Tetragonal LiCuPbN2 from first principles

This crystal was built from LiAgPbN2 (P-4m2; itself a randomly generated crystal) by replacing Ag by Cu.

How was it computed?
We optimised the atoms and lattice with plane-wave PBEsol in VASP, keeping the symmetry. For comparison we relaxed it with the machine-learned potential PET-OMat-S.

Computing times, on virtual CPUs of a shared server
Method | k-points | One run
PBEsol (VASP) | 11×11×8 | 72 s on 1 CPU
PET-OMat-S | n/a | under 1 s on 1 CPU
One run is the wall time to compute the 5-atom cell from scratch, at fixed geometry with those k-points, plus any analysis of its bands, orbitals and charges, which differs between methods.

A machine-learned potential finds that this structure, once disturbed, distorts and gains at least 148 meV per atom. The density of states is a broadened average over interpolated bands, and can be 20% or more from the value at the Fermi level itself. The orbitals' densities at the program's own Fermi level add up to more than the PBEsol density of states. Two such values in three are over 10% too low, and some by half.

What does the calculation predict?
Property | PBEsol | PET-OMat-S
Formation energy (eV/atom) | 0.508 | 0.540
Volume per atom (Å³) | 12.80 | 13.39
Density of states at E_F (states/eV per atom) | 0.16 | n/a
Highest phonon at Γ (cm⁻¹) | 476 | 447

It has no band gap in PBEsol, and the states at the Fermi level are mainly Cu d and N p.

What is known of its stability?
At 0 K, PBEsol finds it unstable, with imaginary vibration at the zone centre (down to 35i cm⁻¹), though local-orbital PBE in the program CP2K finds no imaginary vibration at the zone centre. In PBEsol it is unstable against its elements.

Where are the atoms?
data_LiCuPbN2
_symmetry_space_group_name_H-M 'P-4m2'
_symmetry_Int_Tables_number 115
_cell_length_a 3.741
_cell_length_b 3.741
_cell_length_c 4.573
_cell_angle_alpha 90
_cell_angle_beta 90
_cell_angle_gamma 90
loop_
_atom_site_label
_atom_site_fract_x
_atom_site_fract_y
_atom_site_fract_z
Li1 0 0 0.5
N1 0.5 0 0.2227
Cu1 0 0 0
Pb1 0.5 0.5 0.5